Relaxed surfaces of Co5Al3 (Cmmm)

Miller indices refer to the conventional cell with roughly a = 5.6 Å, b = 8.0 Å, c = 4.0 Å. A slab's termination, or an adsorbate's site, needn't be the most stable one. Unless it was free, the lattice is the bulk crystal's, which may come from another functional.

A (010) slab (9 Al and 15 Co atoms, net moment 12.6 μB), relaxed in PBEsol with the first 8 atoms held:
24
Lattice="3.9486 0 0 0 5.6824 0 0 0 23.9336" pbc="T T F"
Al 1.974 0 11.034
Co 0 1.421 10.997
Al 1.974 2.841 10.961
Co 0 4.262 10.997
Co 0 0 12.973
Co 1.974 1.417 12.973
Al 0 2.841 12.973
Co 1.974 4.266 12.973
Al 1.974 0 6.904
Al 1.974 2.841 6.962
Co 0 1.414 7.147
Co 0 4.268 7.147
Al 0 0 9.04
Co 1.974 1.438 9.016
Co 0 2.841 8.979
Co 1.974 4.244 9.016
Al 1.974 0 14.942
Al 1.974 2.841 14.945
Co 0 1.394 14.956
Co 0 4.288 14.956
Co 0 2.841 16.834
Co 1.974 1.475 16.867
Co 1.974 4.208 16.867
Al 0 0 17.092

A (001) slab (9 Al and 15 Co atoms, net moment 12.8 μB), relaxed in PBEsol with the first 8 atoms held:
24
Lattice="4.8664 0 0 -1.5488 4.6134 0 0 0 23.8914" pbc="T T F"
Al 3.292 1.132 10.959
Co 0.827 1.15 10.959
Al 0.026 3.481 10.959
Co 2.49 3.463 10.959
Co 0 0 12.933
Co 2.433 0 12.933
Co -0.774 2.307 12.933
Al 1.659 2.307 12.933
Al 3.267 1.15 6.904
Al 0.051 3.463 6.904
Co 0.83 1.155 7.112
Co 2.487 3.459 7.112
Co 0 0 8.943
Co 2.433 0 8.984
Co -0.774 2.307 8.984
Al 1.659 2.307 9.006
Al 3.285 1.137 14.902
Co 0.834 1.16 14.916
Al 0.032 3.476 14.902
Co 2.484 3.454 14.916
Co 0 0 16.816
Co 2.433 0 16.824
Co -0.774 2.307 16.824
Al 1.659 2.307 17.045

A (221) slab (18 Al and 30 Co atoms, net moment 24.9 μB), relaxed in PBEsol:
48
Lattice="4.8664 0 0 1.5488 9.1459 0 0 0 24.0153" pbc="T T F"
Al 0.055 0.04 6.884
Al 3.156 4.546 6.901
Al 4.82 6.861 6.925
Co 2.462 0.041 7.112
Co 1.615 2.279 7.11
Co 4.043 2.294 7.118
Co 5.616 4.531 7.134
Co 2.386 6.867 7.129
Co 0.816 1.132 9.031
Co 2.405 3.445 9.018
Co 1.568 5.708 8.967
Co 3.998 5.707 9.001
Al 3.192 7.997 9.039
Co 5.652 7.99 9.019
Al 3.264 1.132 9.052
Al 4.849 3.435 9.052
Al 1.594 2.272 11.022
Co 4.054 2.282 11.039
Co 0.788 4.567 11.026
Al 3.219 4.579 11.013
Co 2.384 6.855 11.004
Al 4.848 6.853 10.979
Co 1.562 9.131 10.992
Co 3.997 9.135 11.025
Co 0.812 1.128 12.976
Al 3.272 1.137 12.994
Co 2.418 3.42 12.99
Co 4.853 3.424 13.023
Al 1.567 5.703 13.036
Co 4.031 5.7 13.012
Al 3.196 7.976 13.002
Co 5.627 7.988 12.989
Al 1.602 2.277 14.963
Co 4.05 2.278 14.984
Al 3.223 4.558 14.976
Co 5.63 4.566 14.996
Co 2.417 6.848 15.014
Co 4.847 6.847 15.048
Al 1.566 9.121 14.964
Co 4.01 9.11 14.998
Co 0.824 1.115 16.897
Co 3.252 1.131 16.906
Co 2.405 3.369 16.903
Co 4.029 5.688 16.886
Co 5.665 8.024 16.882
Al 4.811 3.369 17.131
Al 1.595 5.694 17.091
Al 3.259 8.01 17.115

A (110) slab (18 Al and 30 Co atoms, net moment 24.9 μB), relaxed in PBEsol:
48
Lattice="4.8664 0 0 0 7.8971 0 0 0 27.8602" pbc="T T F"
Al 1.658 0 7.106
Co 4.118 0 7.314
Al 3.244 2.106 8.107
Al 3.244 5.791 8.107
Co 0.786 2.009 8.286
Co 0.786 5.888 8.286
Co 4.758 3.949 9.207
Co 0.054 0 9.349
Co 2.322 3.949 9.301
Co 2.486 0 9.365
Al 1.58 1.956 10.484
Co 4.023 1.966 10.475
Al 1.58 5.941 10.484
Co 4.023 5.931 10.475
Co 0.718 3.949 11.592
Al 3.165 3.949 11.59
Co 0.784 0 11.677
Al 3.219 0 11.652
Co 2.366 1.979 12.796
Al 4.826 1.984 12.791
Co 2.366 5.918 12.796
Al 4.826 5.913 12.791
Co 4.004 0 13.949
Co 1.527 3.949 13.899
Co 3.961 3.949 13.911
Co 1.571 0 13.961
Co 0.732 1.97 15.064
Al 3.138 1.964 15.069
Co 0.732 5.927 15.064
Al 3.138 5.933 15.069
Co 2.314 3.949 16.183
Al 4.745 3.949 16.209
Co 2.38 0 16.268
Al 4.799 0 16.271
Al 1.518 1.992 17.376
Co 3.941 1.982 17.385
Al 1.518 5.905 17.376
Co 3.941 5.915 17.385
Co 0.611 3.949 18.495
Co 3.044 3.949 18.512
Co 0.776 0 18.559
Co 3.206 0 18.653
Co 2.311 1.939 19.574
Co 2.311 5.958 19.574
Al 4.72 1.843 19.753
Al 4.72 6.055 19.753
Co 3.846 3.949 20.546
Al 1.44 3.949 20.754
